Relaxed structures: P-6m2 MoP(10-11) on P6/mmm NbB2(10-11)

1 cell of MoP(10-11) on 1 of NbB2(10-11), with [1-210] along [1-210]; the film is strained by +0.8% and −4.1% in the plane and +1.1% along its normal. The learned potential PET-MAD placed the film on the substrate, for up to three pairs of terminations. DFT then relaxed up to 6 Å on each side of the interface, with the rest of the substrate held and the rest of the film rigid, and the same atoms of each slab alone.

The interface (12 B, 6 Mo, 6 Nb and 6 P atoms), relaxed in r2SCAN+rVV10:
30
Lattice="3.0982 0 0 -1.5491 4.2684 0 0 0 38.4" pbc="T T F"
B 0.002 1.913 7.334
Nb 1.551 0.122 7.724
B 1.55 2.544 7.741
B 1.55 3.641 9.363
Nb 0.001 1.806 9.727
B 0 4.215 10.056
B 1.549 1.079 11.453
Nb 1.55 3.492 11.801
B 0 1.624 12.151
B 0 2.748 13.542
Nb 1.554 0.892 13.886
B 1.549 3.308 14.242
B 0.005 0.157 15.629
Nb 0.008 2.56 15.977
B 1.555 0.712 16.342
B 1.554 1.87 17.741
Nb 0.003 0.02 18.016
B 0.007 2.446 18.421
Mo 1.557 1.872 20.084
P 0.008 0.024 20.497
Mo 0.01 3.723 22.26
P 1.558 1.878 22.575
Mo 0.008 1.315 24.364
P 0.008 3.743 24.708
Mo 1.557 3.176 26.484
P 0.006 1.334 26.831
Mo 1.556 0.74 28.593
P 1.557 3.146 28.936
Mo 0.009 2.482 30.594
P 1.557 0.667 31.113

The slab of P6/mmm NbB2(10-11) alone (12 B and 6 Nb atoms), relaxed in r2SCAN+rVV10:
18
Lattice="3.0982 0 0 -1.5491 4.2684 0 0 0 25.6" pbc="T T F"
B 0.002 1.913 7.288
Nb 1.551 0.122 7.678
B 1.55 2.544 7.695
B 1.55 3.641 9.317
Nb 0.001 1.806 9.681
B 0 4.215 10.01
B 1.549 1.079 11.407
Nb 1.55 3.492 11.756
B 0 1.624 12.106
B 0 2.748 13.497
Nb 1.557 0.893 13.832
B 1.55 3.313 14.2
B 0.004 0.186 15.595
Nb 0.004 2.606 15.912
B 1.555 0.769 16.285
Nb 0.003 0.041 17.911
B 1.552 1.88 17.954
B 0.005 2.487 18.314

The strained slab of P-6m2 MoP(10-11) alone (6 Mo and 6 P atoms), relaxed in r2SCAN+rVV10:
12
Lattice="3.0982 0 0 -1.5491 4.2684 0 0 0 24" pbc="T T F"
P 1.55 4.234 6.528
Mo 1.553 1.824 6.629
Mo 0.003 3.612 8.563
P 1.551 1.779 8.913
Mo 0.002 1.207 10.706
P 0.001 3.633 10.993
Mo 1.55 3.04 12.793
P -0.001 1.198 13.141
Mo 1.549 0.604 14.903
P 1.55 3.009 15.245
Mo 0.002 2.346 16.903
P 1.55 0.531 17.423
